Relaxed surfaces of Pa2GeSe (I41/amd)

Miller indices refer to the conventional cell with roughly a = 5.8 Å, c = 11.6 Å. A slab's termination, or an adsorbate's site, needn't be the most stable one. Unless it was free, the lattice is the bulk crystal's, which may come from another functional.

A (001) slab (6 Ge, 12 Pa and 6 Se atoms), relaxed in r2SCAN+rVV10:
24
Lattice="5.7693 0 0 0 5.7693 0 0 0 29.9751" pbc="T T F"
Se 0 1.442 7.525
Ge 2.885 4.327 7.494
Pa 0 4.327 7.95
Pa 2.885 1.442 7.961
Pa 2.885 4.327 10.517
Pa 0 1.442 10.571
Se 0 4.327 10.75
Ge 2.885 1.442 10.765
Se 2.885 4.327 13.449
Ge 0 1.442 13.466
Pa 2.885 1.442 13.602
Pa 0 4.327 13.621
Pa 0 1.442 16.354
Pa 2.885 4.327 16.373
Se 2.885 1.442 16.526
Ge 0 4.327 16.509
Se 0 1.442 19.225
Ge 2.885 4.327 19.21
Pa 0 4.327 19.404
Pa 2.885 1.442 19.458
Pa 0 1.442 22.025
Pa 2.885 4.327 22.014
Se 0 4.327 22.45
Ge 2.885 1.442 22.481

A (100) slab (8 Ge, 16 Pa and 8 Se atoms), relaxed in r2SCAN+rVV10:
32
Lattice="5.7693 0 0 0 11.5608 0 0 0 24.1539" pbc="T T F"
Se 1.442 1.443 7.481
Ge 4.327 4.335 7.503
Ge 1.442 7.225 7.503
Se 4.327 10.118 7.481
Pa 1.442 4.343 7.945
Pa 4.327 7.218 7.945
Pa 4.327 1.467 7.967
Pa 1.442 10.094 7.967
Pa 1.442 1.43 10.495
Pa 4.327 4.318 10.516
Pa 1.442 7.242 10.516
Pa 4.327 10.13 10.495
Ge 4.327 1.444 10.773
Se 1.442 4.333 10.775
Se 4.327 7.227 10.775
Ge 1.442 10.117 10.773
Se 1.442 1.447 13.378
Ge 4.327 4.336 13.381
Ge 1.442 7.224 13.381
Se 4.327 10.114 13.378
Pa 4.327 1.462 13.637
Pa 1.442 10.099 13.637
Pa 1.442 4.35 13.659
Pa 4.327 7.211 13.659
Pa 1.442 1.438 16.209
Pa 4.327 4.313 16.187
Pa 1.442 7.248 16.187
Pa 4.327 10.123 16.209
Ge 4.327 1.445 16.651
Se 1.442 4.337 16.673
Se 4.327 7.224 16.673
Ge 1.442 10.116 16.651
